Relaxed structures from a DFT study of the aqueous equilibrium [Mn(H2O)6]²⁺ + SO4²⁻ ⇌ [Mn(SO4)(H2O)5] + H2O; ligand, in any protonation state: sulfate

They can include metastable forms and fragments. Learned potentials proposed many of the starting structures.

A dissolved species (10 H, 1 Mn, 9 O and 1 S atoms, sextet), relaxed in B3LYP-D4 in a continuum of water:
21
pbc="F F F"
Mn 0.442 0.152 -0.075
O -0.697 -1.025 1.3
S -2.183 -1.296 1.212
O -2.44 -2.002 -0.075
O -2.596 -2.116 2.356
O -2.887 0.017 1.21
O -1.19 1.68 -0.03
O 1.508 1.504 -1.484
O 2.108 -1.316 -0.23
O 1.519 1.12 1.616
O -0.59 -0.96 -1.706
H -0.986 2.475 0.486
H -1.925 1.216 0.457
H 2.119 1.081 -2.109
H 0.954 2.093 -2.021
H 2.16 -1.826 -1.055
H 3.011 -1.007 -0.058
H 1.587 0.597 2.431
H 2.416 1.448 1.444
H -0.974 -0.423 -2.416
H -1.356 -1.412 -1.256

A dissolved species (8 H, 1 Mn, 8 O and 1 S atoms, sextet), relaxed in B3LYP-D4 in a continuum of water:
18
pbc="F F F"
Mn -0.12 0.108 -0.208
O 1.903 -0.676 0.401
S 1.423 -2.101 0.553
O 0.135 -2.116 -0.239
O 2.394 -3.056 0.02
O 1.112 -2.357 1.978
O 0.294 2.211 0.267
O -0.776 -0.233 1.921
O -2.218 0.188 -0.828
O 0.437 0.411 -2.314
H 1.371 0.267 -2.536
H 0.074 2.886 -0.395
H -0.646 0.504 2.539
H -2.88 0.439 -0.164
H 0.197 1.253 -2.735
H -0.038 2.555 1.113
H -2.448 0.686 -1.63
H -0.213 -0.967 2.257

A dissolved species (10 H, 1 Mn, 9 O and 1 S atoms, sextet), relaxed in B3LYP-D4 in a continuum of water:
21
pbc="F F F"
Mn -0.025 0.228 -0.414
O 0.695 0.489 1.581
S 0.597 -0.524 2.7
O 1.216 0.028 3.91
O -0.847 -0.818 2.922
O 1.296 -1.763 2.255
O -0.975 2.24 -0.524
O -0.69 -0.205 -2.491
O -1.916 -0.531 0.489
O 0.858 -1.827 -0.393
O 1.842 1.122 -1.229
H -1.944 2.268 -0.479
H -0.732 2.823 -1.261
H -1.475 0.273 -2.805
H -0.852 -1.137 -2.71
H -2.258 -1.363 0.128
H -1.679 -0.718 1.439
H 1.666 -1.931 -0.918
H 1.127 -1.957 0.557
H 2.302 1.756 -0.655
H 1.797 1.547 -2.101

A dissolved species (10 H, 1 Mn, 9 O and 1 S atoms, sextet), relaxed in B3LYP-D4 in a continuum of water:
21
pbc="F F F"
Mn 0.191 0.382 0.15
O -1.828 -0.31 0.017
S -2.278 -1.66 -0.496
O -3.74 -1.747 -0.419
O -1.633 -2.706 0.347
O -1.806 -1.79 -1.904
O -0.042 1.201 2.206
O 2.379 0.831 0.115
O 0.406 -0.284 -1.964
O 0.692 -1.59 1.056
O -0.359 2.433 -0.525
H 0.333 0.672 2.928
H 0.249 2.112 2.374
H 2.66 1.539 -0.488
H 2.779 1.053 0.972
H 1.205 -0.789 -2.18
H -0.362 -0.903 -2.107
H 1.46 -2.047 0.678
H -0.098 -2.163 0.852
H -0.329 2.587 -1.483
H 0.122 3.178 -0.13

A dissolved species (10 H, 1 Mn, 9 O and 1 S atoms, sextet), relaxed in B3LYP-D4 in a continuum of water:
21
pbc="F F F"
Mn -0.281 -0.383 0.222
O 0.844 -0.279 -1.595
S 1.584 0.936 -2.11
O 0.588 2.03 -2.29
O 2.583 1.332 -1.078
O 2.24 0.605 -3.379
O 0.504 -2.438 0.582
O -1.27 -0.43 2.213
O 1.456 0.588 1.233
O -2.059 -1.372 -0.674
O -1.208 1.562 -0.358
H 0.638 -2.689 1.51
H 1.341 -2.65 0.136
H -2.238 -0.349 2.229
H -0.949 0.202 2.877
H 1.251 1.345 1.804
H 1.995 0.953 0.478
H -2.887 -0.864 -0.693
H -2.301 -2.25 -0.339
H -1.21 2.252 0.322
H -0.623 1.9 -1.09

A dissolved species (8 H, 1 Mn, 8 O and 1 S atoms, sextet), relaxed in B3LYP-D4 in a continuum of water:
18
pbc="F F F"
Mn 0.159 -0.488 0.438
O 0.598 1.574 0.391
S 0.033 2.544 -0.631
O 0.547 3.888 -0.358
O 0.453 2.067 -1.979
O -1.451 2.498 -0.518
O -1.929 0.082 0.518
O -0.377 -2.601 0.58
O 1.457 -0.782 2.132
O 0.792 -0.558 -1.631
H -2.58 -0.455 0.039
H -1.958 0.996 0.118
H 0.337 -3.257 0.52
H -1.077 -2.923 -0.011
H 1.797 -1.668 2.339
H 2.2 -0.171 2.263
H 0.697 0.379 -1.96
H 0.301 -1.124 -2.248

A dissolved species with 12 outer waters (34 H, 1 Mn, 21 O and 1 S atoms, sextet), relaxed in B3LYP-D4 in a continuum of water:
57
pbc="F F F"
Mn -1.307 -0.036 -1.067
O -0.905 0.517 0.981
S -0.969 -0.336 2.21
O -0.475 0.466 3.352
O -2.352 -0.792 2.431
O -0.075 -1.522 1.995
O -2.328 1.829 -1.623
O -1.95 -0.751 -3.033
O -3.133 -1.006 -0.242
O -0.096 -1.952 -0.73
O 0.64 0.93 -1.685
H -2.262 1.952 -2.596
H -1.938 2.638 -1.198
H -1.904 -0.083 -3.753
H -1.634 -1.619 -3.347
H -3.338 -1.917 -0.575
H -3.056 -1.066 0.735
H 0.844 -1.78 -0.979
H -0.079 -2.034 0.253
H 0.897 1.658 -1.062
H 1.375 0.273 -1.616
O 1.347 -0.46 5.255
H 0.665 -0.109 4.641
H 1.476 -1.377 4.927
O 1.245 -2.957 3.972
H 0.743 -2.502 3.258
H 2.064 -3.254 3.548
O 2.43 -1.035 -1.184
H 2.638 -0.902 -0.217
H 3.229 -1.376 -1.612
O -1.225 3.894 -0.28
H -0.288 3.617 -0.134
H -1.17 4.739 -0.75
O 2.587 -0.704 1.462
H 1.707 -1.09 1.665
H 2.474 0.236 1.727
O -3.606 -3.484 -1.268
H -2.828 -3.575 -1.869
H -4.381 -3.486 -1.851
O -1.902 1.612 -4.377
H -0.944 1.857 -4.456
H -2.344 1.952 -5.169
O 3.305 1.39 4.757
H 2.679 0.654 4.982
H 4.148 0.953 4.562
O 1.329 2.918 0.041
H 2.055 3.496 -0.24
H 1.575 2.588 0.942
O 1.824 1.823 2.468
H 0.987 1.439 2.812
H 2.435 1.82 3.242
O 0.762 2.032 -4.204
H 1.035 2.958 -4.107
H 0.776 1.663 -3.286
O -1.265 -3.43 -2.714
H -0.741 -3.065 -1.963
H -0.779 -4.204 -3.034
